Relaxed point defects in ZnGaPS (R3m)

Each is one defect in a periodic cell, named by the atoms that it adds and removes. Nearby atoms may have rearranged, and its site needn't be the most stable one. Unless it was free, the lattice is the bulk crystal's, which may come from another functional.

One interstitial P atom (Ga12P13S12Zn12, charge +3), loosely relaxed in r2SCAN+rVV10:
49
Lattice="-7.6424 2.2062 -6.2576 -1.9106 -7.7216 -6.2576 -9.553 1.1031 6.2576" pbc="T T T"
Zn -9.532 -5.507 -12.491
P -9.536 -5.504 -10.157
Ga -9.516 -3.313 -9.313
S -5.734 -3.316 -7.151
S -3.783 -6.606 -7.057
S -7.607 0.022 -7.056
S -13.373 -3.426 -7.041
S -9.538 -3.302 -7.018
Zn -7.586 -4.386 -6.294
Zn -9.507 -1.08 -6.301
Zn -15.312 -4.501 -6.23
Zn -11.426 -4.444 -6.201
P -13.457 -1.154 -4.01
P -9.731 -1.013 -3.988
P -11.471 2 -3.988
P -15.275 -4.482 -3.912
P -11.393 -4.376 -3.886
P -7.54 -4.357 -3.927
P -3.909 -4.377 -3.931
P -5.741 -1.201 -3.928
P -17.25 -1.06 -3.908
Ga -15.361 -2.252 -3.233
Ga -11.57 -2.19 -3.157
Ga -13.411 0.999 -3.157
Ga -5.741 -5.897 -3.066
Ga -13.311 -5.451 -3.121
Ga -7.973 -2.032 -3.065
Ga -3.509 -2.026 -3.115
Ga -9.502 1.128 -3.116
Ga -5.719 1.137 -3.06
Ga -9.554 -5.518 -3.032
P -5.744 -3.322 -2.996
S -9.521 -5.498 -0.753
S -11.506 -2.189 -0.832
S -3.769 -2.177 -0.842
S -7.739 -2.146 -0.78
S -13.382 1.053 -0.832
S -9.535 1.118 -0.826
S -5.719 1.105 -0.765
Zn -5.769 -3.336 -0.112
Zn -11.452 0.008 -0.057
Zn -13.417 -3.292 -0.047
Zn -9.639 -3.29 0.033
Zn -15.288 -0.058 -0.042
Zn -3.779 0.027 -0.044
Zn -7.655 0.05 0.057
P -11.279 0.106 2.267
P -7.574 0.04 2.372
Ga -9.464 -1.08 3.136

One interstitial P atom (Ga12P13S12Zn12, charge -1), loosely relaxed in r2SCAN+rVV10:
49
Lattice="-7.6424 2.2062 -6.2576 -1.9106 -7.7216 -6.2576 -9.553 1.1031 6.2576" pbc="T T T"
P -9.488 -5.447 -10.167
Ga -9.514 -3.245 -9.374
S -3.733 -6.53 -7.097
S -7.333 0.075 -7.097
S -13.614 -3.566 -7.005
S -5.712 -3.351 -6.981
S -9.388 -3.263 -7.044
S -11.98 -1.335 -7.011
Zn -11.447 -4.178 -6.259
Zn -9.224 -1 -6.253
Zn -15.484 -4.556 -6.16
Zn -7.607 -4.445 -6.164
Zn -5.615 -1.173 -6.162
Zn -13.902 -1.299 -5.992
P -11.412 -4.317 -3.929
P -3.765 -4.337 -3.879
P -17.166 -1.047 -3.874
P -9.469 -1.033 -3.925
P -11.425 2.288 -3.879
P -15.287 -4.388 -3.847
P -7.595 -4.37 -3.843
P -13.431 -1.069 -3.763
P -5.651 -1.095 -3.841
Ga -13.309 -5.442 -3.188
Ga -11.413 -2.115 -3.215
Ga -3.601 -2.067 -3.228
Ga -9.492 1.181 -3.198
Ga -9.525 -5.439 -3.142
Ga -7.592 -2.165 -3.116
Ga -5.715 1.112 -3.115
Ga -13.332 1.172 -3.135
Ga -5.685 -5.442 -3.046
Ga -15.308 -2.192 -3.038
P -3.176 -1.851 -0.982
S -9.431 1.266 -0.874
S -9.562 -5.444 -0.803
S -11.446 -2.108 -0.848
S -7.763 -2.126 -0.782
S -13.322 1.037 -0.798
S -5.711 1.11 -0.781
Zn -11.283 0.125 -0.098
Zn -11.438 -6.579 0.021
Zn -7.638 0.073 0.039
Zn -13.286 -3.272 0.055
Zn -9.63 -3.255 0.053
Zn -3.782 0.082 0.058
P -11.284 0.123 2.199
P -7.573 0.082 2.356
Ga -9.464 -1.031 3.091

One interstitial P atom (Ga12P13S12Zn12, charge -3), loosely relaxed in r2SCAN+rVV10:
49
Lattice="-7.6424 2.2062 -6.2576 -1.9106 -7.7216 -6.2576 -9.553 1.1031 6.2576" pbc="T T T"
P -9.509 -5.493 -10.237
Ga -9.567 -3.309 -9.407
S -3.7 -6.428 -7.107
S -13.465 -3.433 -7.089
S -9.511 -3.344 -7.061
S -5.745 -3.346 -6.963
S -6.975 -0.083 -6.831
Zn -11.459 -4.362 -6.262
Zn -15.377 -4.51 -6.229
Zn -7.639 -4.489 -6.212
Zn -9.456 -1.113 -6.244
Zn -13.872 -1.329 -6.087
P -11.472 2.184 -4.028
P -15.332 -4.396 -3.886
P -11.465 -4.395 -3.943
P -7.646 -4.424 -3.89
P -9.537 -1.118 -3.93
P -3.828 -4.377 -3.839
P -13.521 -1.167 -3.809
P -17.264 -1.008 -3.845
P -5.608 -1.199 -3.695
Ga -13.448 1.113 -3.28
Ga -9.518 1.132 -3.312
Ga -13.379 -5.572 -3.244
Ga -5.723 -5.558 -3.19
Ga -9.563 -5.511 -3.174
Ga -11.497 -2.19 -3.215
Ga -7.628 -2.209 -3.133
Ga -5.743 1.057 -3.148
Ga -15.417 -2.201 -3.026
Ga -3.699 -2.229 -2.82
P -1.915 -1.707 -1.525
S -13.236 1.107 -0.976
S -9.347 1.219 -0.99
S -11.487 -2.125 -0.878
S -9.548 -5.469 -0.834
S -7.861 -2.195 -0.797
S -5.625 1.043 -0.803
S -4.398 -2.504 -0.444
Zn -11.245 0.172 -0.332
Zn -3.608 -0.276 -0.145
Zn -17.149 3.176 -0.067
Zn -7.578 0.009 0.017
Zn -9.716 -3.308 0.088
Zn -13.331 -3.236 0.072
Zn -14.841 -0.105 0.283
P -11.556 0.125 1.867
P -7.756 0.013 2.337
Ga -9.827 -0.933 3.121

One interstitial P atom (Ga12P13S12Zn12, charge +2, atomic moments summing to 0.6 μB), loosely relaxed in r2SCAN+rVV10:
49
Lattice="-7.6424 2.2062 -6.2576 -1.9106 -7.7216 -6.2576 -9.553 1.1031 6.2576" pbc="T T T"
Zn -9.54 -5.515 -12.471
P -9.546 -5.51 -10.14
Ga -9.54 -3.302 -9.336
S -3.782 -6.602 -7.058
S -5.742 -3.319 -7.125
S -7.606 0.018 -7.058
S -13.378 -3.413 -7.03
S -9.552 -3.306 -7.03
Zn -7.618 -4.409 -6.287
Zn -9.506 -1.087 -6.285
Zn -15.309 -4.492 -6.223
Zn -11.441 -4.441 -6.195
P -13.45 -1.147 -4.019
P -9.708 -1.028 -3.969
P -11.473 2.03 -3.968
P -15.282 -4.469 -3.904
P -11.415 -4.372 -3.878
P -7.589 -4.385 -3.936
P -3.859 -4.374 -3.937
P -5.717 -1.158 -3.935
P -17.239 -1.072 -3.897
P -5.752 -3.323 -3.165
Ga -15.341 -2.243 -3.216
Ga -11.563 -2.182 -3.163
Ga -13.402 1.006 -3.162
Ga -5.741 -5.857 -3.062
Ga -13.324 -5.44 -3.125
Ga -7.942 -2.048 -3.062
Ga -3.526 -2.037 -3.123
Ga -9.512 1.124 -3.122
Ga -5.723 1.11 -3.083
Ga -9.56 -5.517 -3.048
S -9.535 -5.507 -0.751
S -11.499 -2.188 -0.833
S -7.739 -2.151 -0.771
S -3.753 -2.174 -0.83
S -13.371 1.054 -0.831
S -9.534 1.114 -0.819
S -5.719 1.09 -0.775
Zn -5.754 -3.317 -0.155
Zn -13.405 -3.289 -0.033
Zn -9.63 -3.295 0.042
Zn -15.28 -0.045 -0.03
Zn -11.447 0.003 -0.026
Zn -3.775 0.02 -0.028
Zn -7.651 0.037 0.066
P -11.28 0.109 2.298
P -7.582 0.023 2.383
Ga -9.465 -1.092 3.133

One interstitial P atom (Ga12P13S12Zn12, charge -2, atomic moments summing to 0.6 μB), loosely relaxed in r2SCAN+rVV10:
49
Lattice="-7.6424 2.2062 -6.2576 -1.9106 -7.7216 -6.2576 -9.553 1.1031 6.2576" pbc="T T T"
P -9.507 -5.491 -10.225
Ga -9.563 -3.306 -9.408
S -3.7 -6.436 -7.129
S -13.425 -3.464 -7.09
S -9.548 -3.428 -7.067
S -5.758 -3.326 -6.991
Zn -15.355 -4.508 -6.246
Zn -11.471 -4.469 -6.25
Zn -7.631 -4.485 -6.212
Zn -3.803 -4.347 -6.197
Zn -9.723 -1.313 -6.153
Zn -13.805 -1.411 -6.061
P -11.437 2.187 -4.007
P -15.302 -4.396 -3.909
P -11.432 -4.393 -3.929
P -7.626 -4.427 -3.893
P -3.819 -4.389 -3.869
P -9.538 -1.141 -3.883
P -13.465 -1.17 -3.798
P -5.647 -1.146 -3.83
P -17.239 -1.029 -3.83
Ga -13.386 1.106 -3.256
Ga -9.507 1.115 -3.291
Ga -5.711 -5.55 -3.186
Ga -13.351 -5.498 -3.218
Ga -9.534 -5.527 -3.167
Ga -5.721 1.081 -3.163
Ga -15.377 -2.211 -3.054
Ga -11.474 -2.207 -3.149
Ga -7.599 -2.226 -3.122
Ga -3.652 -2.166 -3.103
P -2.204 -1.866 -1.345
S -9.363 1.133 -0.964
S -13.245 1.08 -0.917
S -9.498 -5.425 -0.826
S -7.812 -2.221 -0.79
S -11.494 -2.136 -0.821
S -5.607 1.084 -0.831
S -16.654 1.235 -0.776
S -4.592 -2.303 -0.619
Zn -11.267 0.127 -0.214
Zn -3.618 -0.205 -0.1
Zn -11.404 -6.57 -0.041
Zn -7.512 -0.015 -0.003
Zn -9.676 -3.265 0.096
Zn -15.04 -0.047 0.122
P -11.405 0.127 2.036
P -7.673 0.001 2.315
Ga -9.685 -0.995 3.22

One interstitial Ga atom (Ga13P12S12Zn12, charge +3), loosely relaxed in r2SCAN+rVV10:
49
Lattice="-7.6424 2.2062 -6.2576 -1.9106 -7.7216 -6.2576 -9.553 1.1031 6.2576" pbc="T T T"
P -9.584 -5.534 -10.189
Ga -9.438 -3.377 -9.392
S -3.816 -6.644 -7.071
S -9.596 -3.287 -7.085
S -5.746 -3.319 -7.056
S -7.663 0.02 -7.074
S -13.376 -3.309 -7.013
Zn -7.801 -4.51 -6.306
Zn -15.295 -4.419 -6.239
Zn -11.473 -4.438 -6.23
Zn -13.365 -1.108 -6.214
Zn -9.544 -1.094 -6.223
Ga -5.731 -3.31 -4.735
P -15.264 -4.423 -3.909
P -11.464 -4.393 -3.905
P -7.628 -4.404 -3.882
P -3.828 -4.414 -3.868
P -17.196 -1.08 -3.913
P -13.35 -1.091 -3.887
P -9.584 -1.089 -3.902
P -5.739 -1.109 -3.871
P -11.467 2.173 -3.903
Ga -15.272 -2.197 -3.318
Ga -9.669 -5.584 -3.112
Ga -13.352 -5.514 -3.144
Ga -11.465 -2.207 -3.133
Ga -13.375 1.101 -3.134
Ga -9.569 1.095 -3.115
Ga -5.733 1.233 -3.135
Ga -5.729 -5.638 -3.029
Ga -7.749 -2.142 -3.028
Ga -3.717 -2.144 -3.029
S -9.538 -5.507 -0.814
S -11.438 -2.182 -0.804
S -7.636 -2.216 -0.754
S -3.817 -2.202 -0.755
S -5.74 1.046 -0.829
S -13.344 1.116 -0.806
S -9.553 1.106 -0.803
Zn -13.236 -3.386 -0.053
Zn -15.284 0.156 -0.054
Zn -11.446 -6.609 -0.003
Zn -9.565 -3.312 0.015
Zn -11.454 0.011 0.026
Zn -7.678 -0.006 0.025
Zn -3.813 0.007 0.034
P -11.433 0.016 2.348
P -7.623 -0.011 2.349
Ga -9.537 -1.086 3.109

One interstitial Ga atom (Ga13P12S12Zn12, charge +2, atomic moments summing to 0.7 μB), relaxed in r2SCAN+rVV10:
49
Lattice="-7.6424 2.2062 -6.2576 -1.9106 -7.7216 -6.2576 -9.553 1.1031 6.2576" pbc="T T T"
P -9.58 -5.533 -10.163
Ga -9.462 -3.355 -9.383
S -3.818 -6.641 -7.07
S -9.585 -3.296 -7.063
S -5.735 -3.313 -7.139
S -7.664 0.009 -7.072
S -13.376 -3.307 -7.02
Zn -7.782 -4.49 -6.264
Zn -15.302 -4.424 -6.239
Zn -11.474 -4.433 -6.217
Zn -13.355 -1.093 -6.238
Zn -9.546 -1.102 -6.22
Zn -7.645 2.197 -6.23
Ga -5.742 -3.317 -4.76
P -15.27 -4.42 -3.914
P -11.475 -4.398 -3.895
P -3.788 -4.421 -3.861
P -17.193 -1.088 -3.916
P -13.346 -1.087 -3.918
P -9.574 -1.089 -3.899
P -5.724 -1.072 -3.862
P -11.462 2.18 -3.903
P -7.673 -4.434 -3.849
Ga -15.26 -2.192 -3.301
Ga -11.466 -2.203 -3.152
Ga -13.374 1.1 -3.153
Ga -9.656 -5.576 -3.101
Ga -5.723 -5.616 -3.05
Ga -13.365 -5.504 -3.147
Ga -7.725 -2.154 -3.052
Ga -3.72 -2.146 -3.064
Ga -9.563 1.098 -3.118
Ga -5.726 1.202 -3.124
S -9.564 -5.524 -0.789
S -11.442 -2.183 -0.82
S -7.643 -2.212 -0.764
S -3.801 -2.195 -0.778
S -13.349 1.109 -0.819
S -9.553 1.106 -0.797
S -5.741 1.069 -0.803
Zn -13.248 -3.375 -0.038
Zn -9.573 -3.32 0.018
Zn -11.459 0.006 0.029
Zn -7.672 -0.004 0.037
Zn -3.816 0.009 0.033
Zn -15.284 0.136 -0.038
P -11.424 0.022 2.352
P -7.635 -0.017 2.359
Ga -9.536 -1.103 3.109

S in place of one Zn atom (Ga12P12S13Zn11, charge +1, atomic moments summing to 0.7 μB), loosely relaxed in r2SCAN+rVV10:
48
Lattice="-7.6424 2.2062 -6.2576 -1.9106 -7.7216 -6.2576 -9.553 1.1031 6.2576" pbc="T T T"
P -9.687 -5.432 -10.143
Ga -9.567 -3.185 -9.367
S -13.275 -3.315 -7.058
S -9.539 -3.335 -7.059
S -5.707 -3.319 -7.085
S -7.656 -0.177 -7.126
S -3.972 -6.603 -6.917
Zn -5.731 -1.116 -6.258
Zn -15.135 -4.46 -6.224
Zn -11.427 -4.451 -6.194
Zn -7.61 -4.406 -6.247
Zn -3.806 -4.31 -6.184
Zn -13.37 -1.122 -6.227
Zn -9.572 -1.119 -6.24
S -2.11 -7.411 -6.014
P -15.24 -4.428 -3.878
P -7.627 -4.412 -3.924
P -3.845 -4.372 -3.874
P -17.175 -1.131 -3.927
P -13.366 -1.117 -3.897
P -9.565 -1.129 -3.911
P -5.76 -1.111 -3.935
P -11.539 2.224 -3.886
P -11.431 -4.442 -3.849
Ga -5.721 1.088 -3.256
Ga -15.266 -2.213 -3.154
Ga -7.651 -2.214 -3.15
Ga -13.329 -5.564 -3.143
Ga -9.496 -5.541 -3.134
Ga -5.736 -5.502 -3.127
Ga -11.471 -2.226 -3.135
Ga -3.846 -2.167 -3.136
Ga -9.691 1.047 -3.149
Ga -13.415 1.079 -3.128
S -5.801 1.142 -0.901
S -9.241 -5.457 -0.85
S -11.424 -2.235 -0.794
S -7.596 -2.184 -0.823
S -3.833 -2.204 -0.808
S -13.356 1.071 -0.798
S -9.566 1.091 -0.825
Zn -9.483 -3.322 -0.003
Zn -11.465 -0.028 0.045
Zn -7.658 -0.008 0.014
Zn -4.023 -0.063 0.06
P -7.652 -0.011 2.345
P -11.459 -0.03 2.379
Ga -9.541 -1.134 3.097

S in place of one Ga atom (Ga11P12S13Zn12, charge +3), loosely relaxed in r2SCAN+rVV10:
48
Lattice="-7.6424 2.2062 -6.2576 -1.9106 -7.7216 -6.2576 -9.553 1.1031 6.2576" pbc="T T T"
P -9.494 -5.487 -10.182
Ga -9.567 -3.285 -9.415
S -3.821 -6.603 -7.068
S -9.546 -3.288 -7.07
S -7.626 -0.009 -7.071
S -13.346 -3.314 -7.008
S -5.77 -3.332 -7.028
Zn -7.693 -4.451 -6.291
Zn -11.403 -4.444 -6.308
Zn -15.228 -4.458 -6.23
Zn -3.853 -4.415 -6.221
Zn -13.354 -1.096 -6.209
Zn -9.554 -1.089 -6.243
Zn -5.753 -1.135 -6.217
Zn -7.699 2.172 -6.247
P -7.701 -4.453 -3.856
P -15.258 -4.412 -3.905
P -11.397 -4.431 -3.889
P -3.872 -4.417 -3.892
P -5.754 -1.153 -3.889
P -17.182 -1.086 -3.913
P -13.414 -1.129 -3.878
P -9.549 -1.073 -3.909
P -11.43 2.191 -3.91
S -9.543 -5.518 -3.193
Ga -9.496 1.133 -3.164
Ga -5.712 1.072 -3.157
Ga -13.378 -5.58 -3.114
Ga -5.701 -5.598 -3.072
Ga -15.318 -2.225 -3.098
Ga -3.843 -2.227 -3.116
Ga -11.43 -2.118 -3.085
Ga -7.695 -2.146 -3.076
Ga -13.272 1.082 -3.083
S -9.532 -5.51 -0.892
S -11.481 -2.214 -0.785
S -7.626 -2.183 -0.754
S -3.82 -2.212 -0.79
S -13.39 1.083 -0.784
S -9.565 1.094 -0.816
S -5.708 1.085 -0.813
Zn -7.64 0.06 -0.053
Zn -9.556 -3.25 0.018
Zn -11.473 -0.008 0.027
Zn -3.807 -0.016 0.014
P -11.494 -0.02 2.348
P -7.619 0.067 2.372
Ga -9.609 -1.08 3.139

S in place of one Ga atom (Ga11P12S13Zn12, charge +1), loosely relaxed in r2SCAN+rVV10:
48
Lattice="-7.6424 2.2062 -6.2576 -1.9106 -7.7216 -6.2576 -9.553 1.1031 6.2576" pbc="T T T"
Zn -9.522 -5.497 -12.357
P -9.529 -5.507 -10.056
Ga -9.558 -3.272 -9.403
S -13.416 -3.318 -7.072
S -9.563 -3.275 -7.068
S -5.719 -3.309 -7.071
S -3.773 -6.635 -7.021
S -7.629 0.05 -7.019
Zn -11.478 -4.41 -6.353
Zn -7.648 -4.421 -6.387
Zn -3.825 -4.424 -6.233
Zn -13.382 -1.115 -6.239
Zn -9.545 -1.074 -6.24
Zn -5.742 -1.112 -6.236
Zn -15.314 -4.422 -6.149
P -7.701 -4.452 -4.047
P -11.405 -4.432 -4.008
P -3.87 -4.417 -3.9
P -13.393 -1.119 -3.898
P -9.551 -1.08 -3.907
P -5.756 -1.15 -3.902
P -11.437 2.188 -3.908
P -15.203 -4.444 -3.837
P -17.18 -1.018 -3.83
S -9.53 -5.509 -3.404
Ga -13.314 -5.565 -3.074
Ga -5.763 -5.563 -3.135
Ga -15.306 -2.222 -3.146
Ga -11.425 -2.175 -3.106
Ga -7.693 -2.218 -3.136
Ga -3.84 -2.221 -3.13
Ga -13.323 1.114 -3.108
Ga -9.525 1.114 -3.113
Ga -5.695 1.073 -3.147
S -11.457 -2.222 -0.788
S -7.665 -2.244 -0.814
S -3.829 -2.219 -0.799
S -13.382 1.106 -0.79
S -9.578 1.086 -0.794
S -5.702 1.068 -0.811
S -9.551 -5.516 -0.462
Zn -7.642 -0.019 -0.099
Zn -11.49 -0.018 0.034
Zn -3.789 -0.018 0.017
Zn -9.567 -3.334 0.116
P -7.628 0.052 2.248
P -11.485 -0.011 2.366
Ga -9.568 -1.025 3.185

S in place of one Ga atom (Ga11P12S13Zn12, charge +2, atomic moments summing to 0.7 μB), relaxed in r2SCAN+rVV10:
48
Lattice="-7.6424 2.2062 -6.2576 -1.9106 -7.7216 -6.2576 -9.553 1.1031 6.2576" pbc="T T T"
P -9.509 -5.496 -10.113
Ga -9.57 -3.273 -9.411
S -13.386 -3.318 -7.052
S -9.558 -3.285 -7.075
S -5.739 -3.318 -7.052
S -3.793 -6.624 -7.045
S -7.628 0.018 -7.046
Zn -11.448 -4.423 -6.324
Zn -7.666 -4.43 -6.341
Zn -15.253 -4.447 -6.181
Zn -3.835 -4.421 -6.232
Zn -13.364 -1.111 -6.23
Zn -9.552 -1.087 -6.247
Zn -5.739 -1.12 -6.231
Zn -7.665 2.185 -6.17
P -7.714 -4.456 -3.967
P -11.401 -4.431 -3.959
P -15.226 -4.432 -3.862
P -3.876 -4.415 -3.903
P -5.757 -1.153 -3.902
P -13.403 -1.121 -3.894
P -9.55 -1.079 -3.915
P -17.182 -1.049 -3.859
P -11.437 2.19 -3.916
S -9.54 -5.514 -3.309
Ga -5.702 1.066 -3.151
Ga -13.334 -5.572 -3.095
Ga -5.744 -5.575 -3.117
Ga -15.306 -2.223 -3.121
Ga -11.428 -2.15 -3.103
Ga -7.695 -2.191 -3.113
Ga -3.843 -2.223 -3.125
Ga -13.306 1.104 -3.103
Ga -9.517 1.12 -3.146
S -11.469 -2.214 -0.791
S -7.647 -2.222 -0.79
S -3.823 -2.215 -0.798
S -13.379 1.097 -0.791
S -9.565 1.093 -0.814
S -5.707 1.08 -0.818
S -9.542 -5.511 -0.513
Zn -7.637 0.011 -0.074
Zn -11.474 -0.009 0.028
Zn -3.804 -0.016 0.009
Zn -9.564 -3.268 0.079
P -7.626 0.058 2.293
P -11.489 -0.015 2.356
Ga -9.582 -1.044 3.16

P in place of one Zn atom (Ga12P13S12Zn11, charge +3), loosely relaxed in r2SCAN+rVV10:
48
Lattice="-7.6424 2.2062 -6.2576 -1.9106 -7.7216 -6.2576 -9.553 1.1031 6.2576" pbc="T T T"
P -9.547 -5.51 -12.483
P -9.54 -5.507 -10.265
Ga -9.567 -3.219 -9.432
S -13.416 -3.312 -7.056
S -9.543 -3.326 -7.105
S -3.625 -6.723 -6.963
S -5.744 -3.318 -7.038
S -7.637 0.221 -6.958
Zn -11.481 -4.409 -6.268
Zn -7.662 -4.43 -6.197
Zn -3.799 -4.295 -6.167
Zn -9.688 -1.16 -6.199
Zn -13.412 -1.119 -6.221
Zn -5.614 -1.148 -6.166
Zn -15.191 -4.515 -6.142
P -11.457 -4.381 -3.925
P -7.663 -4.425 -3.855
P -3.859 -4.407 -3.874
P -13.373 -1.1 -3.895
P -9.55 -1.134 -3.905
P -5.748 -1.136 -3.873
P -11.488 2.225 -3.901
P -15.252 -4.403 -3.825
P -17.171 -1.079 -3.822
Ga -13.309 -5.54 -3.251
Ga -9.592 -5.534 -3.246
Ga -5.662 1.049 -3.177
Ga -13.368 1.09 -3.15
Ga -9.626 1.06 -3.214
Ga -5.757 -5.52 -3.122
Ga -15.252 -2.188 -3.111
Ga -11.473 -2.189 -3.149
Ga -7.661 -2.226 -3.126
Ga -3.824 -2.206 -3.143
S -9.505 1.131 -0.885
S -11.466 -2.197 -0.811
S -7.672 -2.237 -0.802
S -3.847 -2.218 -0.819
S -13.36 1.088 -0.813
S -5.736 1.113 -0.849
S -9.717 -5.616 -0.676
Zn -11.408 0.025 -0.022
Zn -7.645 -0.017 -0.011
Zn -9.591 -3.186 0.117
Zn -3.934 -0.087 0.063
P -11.481 -0.008 2.327
P -7.618 -0.006 2.334
Ga -9.546 -1.034 3.012

P in place of one Zn atom (Ga12P13S12Zn11, charge +1), loosely relaxed in r2SCAN+rVV10:
48
Lattice="-7.6424 2.2062 -6.2576 -1.9106 -7.7216 -6.2576 -9.553 1.1031 6.2576" pbc="T T T"
P -9.6 -5.546 -10.328
Ga -9.557 -3.285 -9.491
S -9.55 -3.385 -7.134
S -13.272 -3.306 -7.057
S -5.716 -3.303 -7.076
S -3.939 -6.68 -6.973
S -7.763 -0.073 -6.973
Zn -11.43 -4.468 -6.192
Zn -15.14 -4.403 -6.199
Zn -7.63 -4.4 -6.234
Zn -3.818 -4.369 -6.201
Zn -9.7 -1.238 -6.206
Zn -13.395 -1.116 -6.219
Zn -5.699 -1.128 -6.206
P -15.253 -4.41 -3.87
P -7.622 -4.403 -3.906
P -3.841 -4.408 -3.894
P -9.578 -1.161 -3.894
P -17.176 -1.077 -3.867
P -13.369 -1.104 -3.885
P -5.737 -1.123 -3.897
P -11.524 2.21 -3.894
P -11.441 -4.44 -3.839
Ga -9.629 1.056 -3.222
Ga -5.712 1.085 -3.234
Ga -13.36 -5.539 -3.129
Ga -9.494 -5.48 -3.066
Ga -5.732 -5.519 -3.13
Ga -15.269 -2.199 -3.149
Ga -11.486 -2.229 -3.109
Ga -7.642 -2.209 -3.132
Ga -3.825 -2.208 -3.137
Ga -13.405 1.091 -3.113
S -9.56 1.098 -0.862
S -5.797 1.147 -0.877
S -9.233 -5.329 -0.769
S -11.45 -2.22 -0.773
S -3.85 -2.217 -0.806
S -7.586 -2.116 -0.803
S -13.384 1.117 -0.777
Zn -11.465 0.003 0.021
Zn -4.009 -0.048 0.05
Zn -9.465 -3.186 0.062
Zn -7.67 0.055 0.068
P -11.477 -0.005 2.367
P -7.655 0.035 2.421
Ga -9.568 -1.077 3.128
P -9.607 1.068 6.12

P in place of one Zn atom (Ga12P13S12Zn11, charge +2, atomic moments summing to 0.7 μB), loosely relaxed in r2SCAN+rVV10:
48
Lattice="-7.6424 2.2062 -6.2576 -1.9106 -7.7216 -6.2576 -9.553 1.1031 6.2576" pbc="T T T"
P -9.596 -5.541 -10.259
Ga -9.561 -3.25 -9.46
S -13.338 -3.305 -7.059
S -9.546 -3.349 -7.119
S -5.723 -3.31 -7.061
S -3.779 -6.731 -6.964
S -7.716 0.088 -6.962
P -7.695 2.174 -6.251
Zn -15.184 -4.438 -6.191
Zn -11.455 -4.43 -6.221
Zn -7.641 -4.41 -6.226
Zn -3.801 -4.348 -6.188
Zn -9.686 -1.19 -6.201
Zn -13.398 -1.113 -6.223
Zn -5.661 -1.131 -6.186
P -15.252 -4.406 -3.858
P -11.442 -4.417 -3.878
P -7.633 -4.407 -3.897
P -3.85 -4.411 -3.885
P -17.174 -1.081 -3.86
P -13.372 -1.1 -3.894
P -9.571 -1.148 -3.895
P -5.743 -1.127 -3.884
P -11.512 2.213 -3.893
Ga -13.33 -5.543 -3.196
Ga -9.65 1.047 -3.184
Ga -5.684 1.068 -3.203
Ga -9.527 -5.497 -3.143
Ga -5.746 -5.52 -3.128
Ga -15.262 -2.194 -3.138
Ga -11.487 -2.217 -3.131
Ga -7.652 -2.216 -3.131
Ga -3.825 -2.209 -3.144
Ga -13.397 1.09 -3.13
S -5.761 1.13 -0.862
S -9.399 -5.43 -0.779
S -11.458 -2.213 -0.795
S -7.623 -2.172 -0.805
S -3.845 -2.218 -0.815
S -13.378 1.108 -0.794
S -9.542 1.113 -0.85
Zn -11.456 0.005 0.003
Zn -7.655 0.02 0.034
Zn -9.523 -3.212 0.062
Zn -3.964 -0.068 0.059
P -11.481 -0.011 2.345
P -7.637 0.024 2.379
Ga -9.555 -1.054 3.062

P in place of one Ga atom (Ga11P13S12Zn12, charge +1, atomic moments summing to 0.6 μB), relaxed in r2SCAN+rVV10:
48
Lattice="-7.6424 2.2062 -6.2576 -1.9106 -7.7216 -6.2576 -9.553 1.1031 6.2576" pbc="T T T"
Zn -9.542 -5.515 -12.425
P -9.52 -5.501 -10.109
Ga -9.561 -3.277 -9.408
S -13.384 -3.322 -7.056
S -9.555 -3.284 -7.069
S -5.736 -3.318 -7.054
S -3.79 -6.628 -7.043
S -7.629 0.026 -7.046
Zn -11.447 -4.427 -6.305
Zn -7.663 -4.425 -6.306
Zn -15.282 -4.434 -6.188
Zn -3.828 -4.422 -6.23
Zn -13.37 -1.115 -6.23
Zn -9.549 -1.082 -6.237
Zn -5.738 -1.117 -6.231
P -11.378 -4.456 -3.944
P -7.727 -4.463 -3.945
P -15.231 -4.43 -3.868
P -3.866 -4.419 -3.898
P -17.182 -1.055 -3.863
P -13.39 -1.114 -3.893
P -9.554 -1.088 -3.904
P -5.754 -1.143 -3.899
P -11.447 2.192 -3.904
P -9.543 -5.511 -3.247
Ga -5.702 1.076 -3.151
Ga -13.331 -5.552 -3.107
Ga -5.757 -5.555 -3.13
Ga -15.298 -2.219 -3.134
Ga -11.44 -2.187 -3.123
Ga -7.683 -2.212 -3.129
Ga -3.837 -2.219 -3.135
Ga -13.346 1.113 -3.126
Ga -9.524 1.115 -3.141
S -11.462 -2.218 -0.796
S -7.648 -2.222 -0.797
S -3.824 -2.212 -0.801
S -13.382 1.1 -0.801
S -9.566 1.087 -0.808
S -5.71 1.086 -0.811
S -9.541 -5.513 -0.644
Zn -11.482 -0.013 0.03
Zn -7.637 0.005 -0.045
Zn -3.803 -0.011 0.02
Zn -9.562 -3.303 0.076
P -7.637 0.093 2.314
P -11.48 -0.009 2.361
Ga -9.564 -1.051 3.147
